Relaxed point defects in SiNi5Mn2 (P4/mmm)

Each is one defect in a periodic cell, named by the atoms that it adds and removes. Nearby atoms may have rearranged, and its site needn't be the most stable one. Unless it was free, the lattice is the bulk crystal's, which may come from another functional.

One Mn vacancy (Mn15Ni40Si8, net moment 0.6 μB), relaxed in r2SCAN:
63
Lattice="0 7.2535 -6.7799 7.2535 0 -6.7799 0 -7.2535 -6.7799" pbc="T T T"
Mn 5.56 -1.694 -16.95
Mn 3.638 0 -16.95
Mn 5.56 1.694 -16.95
Ni 5.443 -3.609 -15.187
Ni 3.644 -1.81 -15.187
Ni 1.818 0 -15.153
Ni 3.644 1.81 -15.187
Ni 5.443 3.609 -15.187
Ni 5.441 0 -15.092
Si 3.627 0 -13.56
Ni 5.405 -1.849 -13.536
Ni 5.405 1.849 -13.536
Ni 1.813 0 -12.028
Ni 5.436 0 -11.967
Ni 5.443 -3.644 -11.932
Ni 3.609 -1.81 -11.932
Ni 3.609 1.81 -11.932
Ni 5.443 3.644 -11.932
Mn 0 -3.616 -10.17
Mn 3.627 -3.627 -10.17
Mn 5.443 -1.81 -10.17
Mn 1.694 -1.694 -10.17
Mn 3.616 0 -10.17
Mn 1.694 1.694 -10.17
Mn 5.443 1.81 -10.17
Mn 0 3.616 -10.17
Mn 3.627 3.627 -10.17
Ni 0 -5.436 -8.373
Ni 1.81 -3.609 -8.407
Ni 3.609 -1.81 -8.407
Ni 5.436 0 -8.373
Ni 3.609 1.81 -8.407
Ni 1.81 3.609 -8.407
Ni 0 5.436 -8.373
Ni 0 -1.813 -8.312
Ni 1.813 0 -8.312
Ni 0 1.813 -8.312
Ni 1.849 -5.405 -6.804
Si 0 -3.627 -6.78
Si 3.627 -3.627 -6.78
Ni 1.849 -1.849 -6.756
Ni 5.405 -1.849 -6.804
Si 0 0 -6.768
Si 3.627 0 -6.78
Ni 1.849 1.849 -6.756
Ni 5.405 1.849 -6.804
Si 0 3.627 -6.78
Si 3.627 3.627 -6.78
Ni 1.849 5.405 -6.804
Ni 0 -5.441 -5.248
Ni 1.81 -3.644 -5.153
Ni 0 -1.818 -5.187
Ni 3.644 -1.81 -5.153
Ni 1.818 0 -5.187
Ni 5.441 0 -5.248
Ni 0 1.818 -5.187
Ni 3.644 1.81 -5.153
Ni 1.81 3.644 -5.153
Ni 0 5.441 -5.248
Mn 1.81 -1.81 -3.39
Mn 0 0 -3.39
Mn 1.81 1.81 -3.39
Si 0 0 -0.012
